Relaxed structures from a DFT study of interstitial C at the 90° Shockley partial in Si (Fd-3m)

They can include metastable forms and reference structures, such as a clean host or a free molecule. Learned potentials proposed many of the starting structures, and made any amorphous part.

The defect in the dipole's cell (CSi576, charge +1, net moment 1 μB), relaxed in r2SCAN:
577
Lattice="18.8602 -18.9094 0.0129 21.0645 18.9094 -0.0214 0 0 15.3992" pbc="T T T"
Si 19.635 -16.148 0.01
Si 21.824 -15.347 0.015
Si 15.06 -13.002 0.01
Si 21.735 -12.989 0.013
Si 17.284 -12.206 0.014
Si 23.92 -12.161 0.013
Si 10.547 -9.859 0.018
Si 17.258 -9.839 0.013
Si 23.898 -9.819 0.012
Si 19.485 -9.054 0.013
Si 19.519 -6.694 0.016
Si 26.131 -6.698 0.011
Si 8.26 -5.88 0.009
Si 15.071 -5.896 0.008
Si 21.747 -5.903 0.015
Si 28.343 -5.931 0.033
Si 15.17 -3.53 0.008
Si 21.854 -3.546 0.018
Si 3.678 -2.755 0.014
Si 17.445 -2.758 0.011
Si 24.087 -2.754 0.015
Si 17.742 -0.41 0.02
Si 24.377 -0.404 -0.001
Si 1.074 0.398 0.012
Si 19.981 0.397 0.007
Si 20.26 2.746 0.015
Si 26.992 2.721 0.011
Si 33.993 2.697 0
Si 7.336 2.791 0.001
Si 13.744 2.891 0.02
Si 22.508 3.545 0.019
Si 36.21 3.539 -0.005
Si 15.954 3.598 0.012
Si 29.351 5.847 0.035
Si 16.018 5.932 0.011
Si 22.618 5.904 0.012
Si 31.602 6.649 0.002
Si 18.227 6.706 0.007
Si 24.861 6.683 0.018
Si 24.893 9.05 0.007
Si 11.643 9.059 -0.008
Si 18.251 9.053 0.003
Si 13.853 9.809 0.024
Si 20.457 9.848 -0.001
Si 27.128 9.832 0.015
Si 20.423 12.205 -0.01
Si 27.104 12.208 -0.001
Si 22.631 12.996 -0.009
Si 22.534 15.355 -0.017
Si 28.392 -3.585 0.057
Si 30.594 -2.834 0.145
Si 3.341 -0.396 0.072
Si 7.626 0.429 0.07
Si 29.304 3.456 0.073
Si 13.834 12.139 0.055
Si 13.35 0.609 0.268
Si 31.166 -0.624 0.811
Si 11.134 0.615 1.257
Si 33.372 -0.612 1.688
Si 11.721 -3.422 1.808
Si 10.576 2.866 1.762
Si 16.315 -16.147 1.928
Si 18.518 -15.346 1.935
Si 18.417 -12.989 1.935
Si 25.021 -12.959 1.924
Si 13.893 -12.254 1.935
Si 20.626 -12.199 1.935
Si 13.891 -9.861 1.929
Si 20.595 -9.842 1.935
Si 27.186 -9.822 1.911
Si 16.132 -9.062 1.94
Si 29.405 -9.101 1.929
Si 9.43 -9.034 1.944
Si 22.804 -9.044 1.938
Si 29.403 -6.781 1.939
Si 16.167 -6.686 1.944
Si 22.833 -6.693 1.939
Si 9.436 -6.631 1.93
Si 18.415 -5.908 1.942
Si 25.048 -5.911 1.935
Si 11.688 -5.82 1.87
Si 25.136 -3.56 1.942
Si 4.833 -3.531 1.942
Si 18.52 -3.545 1.948
Si 33.757 -2.908 1.921
Si 20.77 -2.753 1.942
Si 14.06 -2.701 1.913
Si 21.023 -0.398 1.944
Si 27.578 -0.426 1.942
Si 23.278 0.4 1.917
Si 37.666 0.399 1.858
Si 16.969 2.748 1.941
Si 23.609 2.748 1.942
Si 4.07 2.762 1.93
Si 32.723 3.384 1.926
Si 19.194 3.543 1.942
Si 6.223 3.608 1.904
Si 12.711 3.726 1.924
Si 32.716 5.802 1.92
Si 19.3 5.898 1.933
Si 25.98 5.887 1.943
Si 12.734 6.033 1.932
Si 14.952 6.727 1.936
Si 21.522 6.697 1.935
Si 8.34 6.765 1.864
Si 28.264 9.042 1.943
Si 14.959 9.052 1.942
Si 21.558 9.057 1.927
Si 17.155 9.843 1.925
Si 23.781 9.849 1.929
Si 17.121 12.187 1.916
Si 23.756 12.214 1.92
Si 19.31 12.99 1.913
Si 25.979 13.012 1.923
Si 19.209 15.343 1.897
Si 21.394 16.146 1.901
Si 21.051 18.502 1.892
Si 31.597 -6.02 2.01
Si 27.349 -2.785 1.976
Si 7.057 -2.704 1.954
Si 14.531 -0.374 2.015
Si 4.472 0.415 1.993
Si 16.752 0.396 1.97
Si 30.371 2.654 2.044
Si 25.897 3.515 1.953
Si 28.242 6.646 1.971
Si 31.58 -3.694 2.066
Si 6.786 -0.338 2.104
Si 29.767 0.355 2.366
Si 11.234 -0.341 3.466
Si 34.307 0.353 3.663
Si 9.465 3.681 3.696
Si 26.088 -9.073 3.843
Si 12.777 -9.028 3.846
Si 12.794 -6.628 3.826
Si 10.66 -2.647 3.755
Si 36.593 -0.415 3.767
Si 1.08 0.404 3.821
Si 26.508 0.374 3.84
Si 33.991 2.712 3.818
Si 13.685 2.78 3.832
Si 36.213 3.539 3.826
Si 9.448 6.005 3.766
Si 18.242 9.033 3.846
Si 20.417 12.195 3.838
Si 27.145 12.261 3.847
Si 22.622 12.988 3.841
Si 22.519 15.346 3.828
Si 18.116 16.145 3.824
Si 19.64 -16.145 3.86
Si 21.827 -15.343 3.866
Si 15.065 -13.005 3.854
Si 21.729 -12.992 3.861
Si 17.288 -12.21 3.858
Si 23.922 -12.196 3.858
Si 10.548 -9.865 3.863
Si 23.888 -9.852 3.859
Si 17.263 -9.846 3.859
Si 19.488 -9.06 3.86
Si 19.522 -6.7 3.862
Si 26.092 -6.745 3.857
Si 28.307 -6.044 3.858
Si 15.056 -5.869 3.867
Si 21.746 -5.905 3.863
Si 8.322 -5.798 3.864
Si 28.329 -3.737 3.873
Si 34.83 -3.623 3.865
Si 15.13 -3.493 3.875
Si 21.849 -3.55 3.864
Si 8.309 -3.384 3.853
Si 3.655 -2.763 3.856
Si 24.074 -2.758 3.864
Si 17.424 -2.745 3.876
Si 3.318 -0.404 3.856
Si 17.718 -0.396 3.938
Si 24.291 -0.403 3.857
Si 13.432 0.424 3.907
Si 19.985 0.397 3.9
Si 20.269 2.748 3.869
Si 26.981 2.705 3.902
Si 7.29 2.893 3.856
Si 15.904 3.542 3.861
Si 22.517 3.546 3.866
Si 29.353 5.835 3.92
Si 15.998 5.891 3.857
Si 22.626 5.91 3.861
Si 31.606 6.64 3.853
Si 18.21 6.682 3.855
Si 24.869 6.696 3.862
Si 11.641 6.767 3.854
Si 11.64 9.086 3.859
Si 24.908 9.07 3.854
Si 13.86 9.802 3.87
Si 20.448 9.837 3.85
Si 27.147 9.871 3.858
Si 13.85 12.124 3.892
Si 16.028 12.945 3.853
Si 30.465 -2.877 4
Si 29.316 3.437 3.988
Si 7.697 0.603 4.122
Si 29.89 -0.633 4.533
Si 9.901 0.606 5.124
Si 27.7 -0.617 5.577
Si 10.441 2.849 5.629
Si 11.711 -3.432 5.741
Si 33.448 -0.432 5.665
Si 37.71 0.402 5.69
Si 8.354 6.744 5.716
Si 19.228 15.342 5.748
Si 21.107 18.512 5.733
Si 16.301 -16.15 5.776
Si 18.508 -15.353 5.786
Si 18.411 -12.994 5.787
Si 25.018 -12.946 5.797
Si 13.942 -12.201 5.78
Si 20.62 -12.207 5.788
Si 20.587 -9.851 5.788
Si 13.916 -9.825 5.77
Si 27.193 -9.832 5.763
Si 22.795 -9.06 5.783
Si 29.4 -9.072 5.794
Si 9.43 -9.041 5.789
Si 16.152 -9.045 5.782
Si 29.401 -6.751 5.801
Si 16.183 -6.678 5.781
Si 22.817 -6.714 5.789
Si 9.434 -6.64 5.785
Si 31.61 -6.022 5.821
Si 18.429 -5.905 5.787
Si 25.028 -5.946 5.783
Si 11.682 -5.829 5.764
Si 25.089 -3.61 5.791
Si 4.814 -3.545 5.776
Si 18.536 -3.547 5.789
Si 27.297 -2.901 5.779
Si 20.787 -2.751 5.793
Si 33.713 -2.799 5.758
Si 7.025 -2.705 5.769
Si 14.02 -2.695 5.823
Si 21.07 -0.401 5.814
Si 4.301 0.407 5.813
Si 23.31 0.405 5.805
Si 16.955 2.745 5.793
Si 4.071 2.773 5.779
Si 23.6 2.756 5.799
Si 19.188 3.538 5.79
Si 25.872 3.532 5.804
Si 32.863 3.517 5.777
Si 6.23 3.628 5.799
Si 12.655 3.58 5.758
Si 12.701 5.925 5.765
Si 19.295 5.897 5.784
Si 25.972 5.9 5.794
Si 32.786 5.89 5.771
Si 14.919 6.675 5.779
Si 21.521 6.691 5.784
Si 28.225 6.678 5.812
Si 14.948 9.009 5.782
Si 21.555 9.052 5.777
Si 28.257 9.061 5.789
Si 17.15 9.806 5.771
Si 23.779 9.84 5.779
Si 17.133 12.146 5.76
Si 23.749 12.206 5.768
Si 19.314 12.984 5.762
Si 25.97 13 5.769
Si 21.412 16.149 5.756
Si 31.593 -3.701 5.854
Si 6.514 -0.372 5.879
Si 16.59 0.404 5.861
Si 30.641 2.689 5.881
Si 14.266 -0.335 5.955
Si 31.273 0.381 6.08
Si 9.807 -0.373 7.31
Si 34.834 -3.643 7.648
Si 10.407 -2.679 7.597
Si 36.732 -0.411 7.64
Si 26.794 0.337 7.593
Si 34.527 0.373 7.568
Si 9.461 3.673 7.589
Si 9.438 5.996 7.644
Si 19.635 -16.147 7.714
Si 21.824 -15.347 7.717
Si 15.072 -12.991 7.71
Si 21.734 -12.99 7.713
Si 17.293 -12.199 7.714
Si 23.92 -12.162 7.713
Si 10.551 -9.855 7.715
Si 17.264 -9.833 7.713
Si 23.898 -9.82 7.711
Si 19.49 -9.05 7.714
Si 12.787 -9.046 7.697
Si 26.106 -9.042 7.689
Si 12.816 -6.662 7.676
Si 19.523 -6.69 7.717
Si 26.129 -6.702 7.706
Si 8.259 -5.879 7.709
Si 15.073 -5.894 7.708
Si 21.752 -5.9 7.716
Si 28.343 -5.943 7.724
Si 28.391 -3.6 7.728
Si 8.183 -3.506 7.697
Si 15.172 -3.528 7.71
Si 21.86 -3.541 7.723
Si 3.678 -2.753 7.717
Si 17.447 -2.756 7.714
Si 24.098 -2.751 7.717
Si 17.748 -0.408 7.728
Si 24.466 -0.41 7.677
Si 1.071 0.399 7.727
Si 19.991 0.397 7.72
Si 20.263 2.747 7.719
Si 27.031 2.701 7.69
Si 34.021 2.709 7.699
Si 7.334 2.791 7.701
Si 13.741 2.891 7.72
Si 22.512 3.544 7.724
Si 29.336 3.451 7.737
Si 15.952 3.6 7.713
Si 36.228 3.553 7.695
Si 29.364 5.846 7.718
Si 16.016 5.933 7.711
Si 22.618 5.904 7.715
Si 11.643 6.737 7.686
Si 18.226 6.707 7.708
Si 24.862 6.681 7.719
Si 31.612 6.654 7.694
Si 24.893 9.05 7.709
Si 11.642 9.06 7.693
Si 18.25 9.052 7.704
Si 13.862 9.785 7.704
Si 20.456 9.85 7.7
Si 27.127 9.835 7.716
Si 13.854 12.106 7.711
Si 20.424 12.205 7.692
Si 27.102 12.21 7.7
Si 16.034 12.93 7.671
Si 22.631 12.999 7.694
Si 22.535 15.358 7.688
Si 18.122 16.134 7.666
Si 30.609 -2.89 7.804
Si 3.339 -0.395 7.779
Si 7.62 0.428 7.769
Si 13.345 0.61 7.968
Si 31.189 -0.641 8.201
Si 11.13 0.615 8.957
Si 33.342 -0.621 9.309
Si 11.72 -3.422 9.507
Si 10.575 2.866 9.462
Si 16.316 -16.146 9.636
Si 18.519 -15.344 9.64
Si 18.419 -12.986 9.637
Si 25.021 -12.958 9.624
Si 13.901 -12.246 9.634
Si 20.628 -12.196 9.637
Si 13.895 -9.855 9.629
Si 20.599 -9.839 9.636
Si 27.186 -9.821 9.61
Si 16.135 -9.058 9.64
Si 29.402 -9.097 9.632
Si 9.431 -9.035 9.642
Si 22.809 -9.039 9.638
Si 29.402 -6.774 9.638
Si 16.17 -6.682 9.644
Si 22.842 -6.688 9.64
Si 9.435 -6.631 9.629
Si 18.419 -5.906 9.643
Si 25.06 -5.905 9.633
Si 11.688 -5.821 9.569
Si 25.157 -3.552 9.644
Si 4.832 -3.531 9.646
Si 18.526 -3.542 9.65
Si 33.783 -2.908 9.586
Si 14.058 -2.701 9.612
Si 20.779 -2.75 9.645
Si 21.068 -0.399 9.64
Si 23.35 0.39 9.607
Si 37.681 0.401 9.61
Si 23.629 2.742 9.638
Si 4.071 2.763 9.632
Si 16.967 2.752 9.643
Si 32.749 3.406 9.616
Si 19.193 3.545 9.643
Si 25.921 3.493 9.639
Si 6.223 3.609 9.605
Si 12.709 3.727 9.624
Si 32.725 5.818 9.615
Si 19.298 5.9 9.634
Si 25.991 5.872 9.634
Si 12.733 6.034 9.633
Si 14.95 6.729 9.637
Si 21.521 6.698 9.636
Si 8.34 6.765 9.565
Si 28.268 9.035 9.639
Si 14.957 9.055 9.642
Si 21.556 9.058 9.629
Si 17.155 9.842 9.626
Si 23.78 9.849 9.629
Si 17.12 12.185 9.617
Si 23.756 12.214 9.622
Si 19.31 12.989 9.617
Si 25.979 13.012 9.626
Si 19.209 15.34 9.603
Si 21.394 16.146 9.61
Si 21.061 18.503 9.623
Si 31.624 -6.102 9.667
Si 31.654 -3.802 9.662
Si 27.382 -2.785 9.658
Si 7.056 -2.704 9.655
Si 14.529 -0.373 9.714
Si 27.655 -0.432 9.651
Si 4.473 0.416 9.698
Si 16.747 0.399 9.67
Si 30.407 2.695 9.718
Si 28.252 6.635 9.662
Si 6.786 -0.338 9.806
Si 29.895 0.381 9.785
Si 11.232 -0.342 11.165
Si 34.178 0.322 11.365
Si 9.466 3.682 11.397
Si 26.102 -9.054 11.543
Si 12.777 -9.027 11.546
Si 12.793 -6.628 11.525
Si 10.659 -2.648 11.455
Si 36.519 -0.422 11.477
Si 1.091 0.407 11.539
Si 33.967 2.699 11.524
Si 13.684 2.78 11.531
Si 36.197 3.528 11.529
Si 9.448 6.006 11.467
Si 31.608 6.644 11.55
Si 18.239 9.035 11.549
Si 24.911 9.064 11.549
Si 20.413 12.194 11.543
Si 27.147 12.256 11.545
Si 22.62 12.987 11.543
Si 22.516 15.344 11.534
Si 18.102 16.146 11.525
Si 19.642 -16.142 11.564
Si 21.83 -15.338 11.568
Si 15.056 -13.012 11.555
Si 21.734 -12.985 11.562
Si 17.282 -12.214 11.56
Si 23.928 -12.186 11.559
Si 10.548 -9.863 11.562
Si 17.261 -9.848 11.56
Si 23.898 -9.838 11.559
Si 19.488 -9.06 11.56
Si 19.525 -6.7 11.562
Si 26.115 -6.717 11.559
Si 28.334 -5.994 11.567
Si 15.056 -5.869 11.566
Si 21.751 -5.903 11.563
Si 8.323 -5.8 11.563
Si 28.373 -3.66 11.583
Si 34.816 -3.62 11.557
Si 15.129 -3.492 11.573
Si 21.861 -3.547 11.565
Si 8.31 -3.386 11.553
Si 30.628 -3.05 11.608
Si 3.653 -2.764 11.56
Si 24.092 -2.756 11.566
Si 17.424 -2.744 11.573
Si 3.325 -0.404 11.566
Si 17.724 -0.395 11.629
Si 24.354 -0.407 11.566
Si 13.43 0.424 11.605
Si 19.995 0.397 11.585
Si 26.598 0.37 11.574
Si 20.273 2.748 11.564
Si 26.998 2.708 11.604
Si 7.291 2.893 11.556
Si 15.902 3.548 11.562
Si 22.523 3.542 11.558
Si 29.361 5.826 11.613
Si 15.994 5.899 11.561
Si 22.629 5.906 11.555
Si 18.208 6.685 11.556
Si 24.875 6.687 11.553
Si 11.641 6.769 11.554
Si 11.638 9.088 11.561
Si 13.86 9.802 11.576
Si 20.446 9.838 11.552
Si 27.15 9.864 11.556
Si 13.847 12.123 11.6
Si 16.021 12.947 11.551
Si 29.326 3.425 11.685
Si 30.339 -0.774 11.761
Si 7.7 0.604 11.821
Si 9.904 0.606 12.824
Si 33.166 -0.486 13.328
C 29.478 -0.353 13.261
Si 10.443 2.85 13.329
Si 11.711 -3.433 13.44
Si 37.673 0.394 13.381
Si 8.354 6.746 13.416
Si 21.085 18.509 13.431
Si 16.289 -16.155 13.476
Si 18.5 -15.355 13.486
Si 18.408 -12.996 13.487
Si 25.02 -12.943 13.497
Si 13.934 -12.206 13.48
Si 20.62 -12.205 13.488
Si 13.912 -9.829 13.47
Si 20.589 -9.848 13.488
Si 27.193 -9.83 13.464
Si 22.799 -9.054 13.483
Si 29.397 -9.07 13.495
Si 9.429 -9.043 13.489
Si 16.149 -9.048 13.482
Si 16.181 -6.681 13.48
Si 22.827 -6.705 13.489
Si 29.394 -6.746 13.51
Si 9.434 -6.642 13.485
Si 31.603 -6.034 13.543
Si 18.427 -5.907 13.485
Si 25.041 -5.932 13.486
Si 11.682 -5.83 13.464
Si 25.12 -3.592 13.492
Si 4.817 -3.549 13.476
Si 18.536 -3.548 13.485
Si 20.786 -2.751 13.488
Si 27.331 -2.849 13.507
Si 33.697 -2.806 13.46
Si 7.027 -2.706 13.468
Si 14.019 -2.696 13.521
Si 27.683 -0.523 13.466
Si 21.067 -0.401 13.498
Si 4.313 0.409 13.515
Si 23.304 0.405 13.488
Si 16.955 2.745 13.489
Si 4.075 2.774 13.479
Si 23.6 2.755 13.494
Si 19.189 3.537 13.484
Si 25.87 3.535 13.501
Si 32.849 3.517 13.482
Si 6.233 3.631 13.499
Si 12.657 3.58 13.457
Si 12.702 5.925 13.465
Si 19.297 5.896 13.481
Si 25.972 5.9 13.49
Si 32.774 5.889 13.472
Si 14.917 6.686 13.486
Si 21.523 6.689 13.48
Si 28.228 6.667 13.51
Si 14.94 9.024 13.497
Si 21.556 9.05 13.474
Si 28.259 9.053 13.487
Si 17.145 9.811 13.474
Si 23.781 9.836 13.474
Si 17.122 12.153 13.464
Si 23.751 12.201 13.465
Si 19.305 12.986 13.464
Si 25.972 12.996 13.468
Si 19.211 15.344 13.452
Si 21.398 16.148 13.457
Si 31.595 -3.717 13.61
Si 6.523 -0.373 13.58
Si 16.59 0.404 13.553
Si 30.614 2.718 13.618
Si 14.266 -0.335 13.651
Si 30.932 0.397 14.082
Si 9.811 -0.373 15.01
Si 34.385 0.344 15.214
Si 10.409 -2.68 15.297
Si 36.638 -0.414 15.302
Si 9.462 3.674 15.288
Si 9.439 5.997 15.343
Si 12.784 -9.05 15.397
Si 26.106 -9.038 15.39
Si 12.815 -6.664 15.375
Si 34.806 -3.635 15.37
Si 8.185 -3.507 15.396
Si 26.646 0.374 15.37
Si 11.644 6.737 15.384
Si 16.02 12.937 15.376
Si 18.097 16.139 15.369
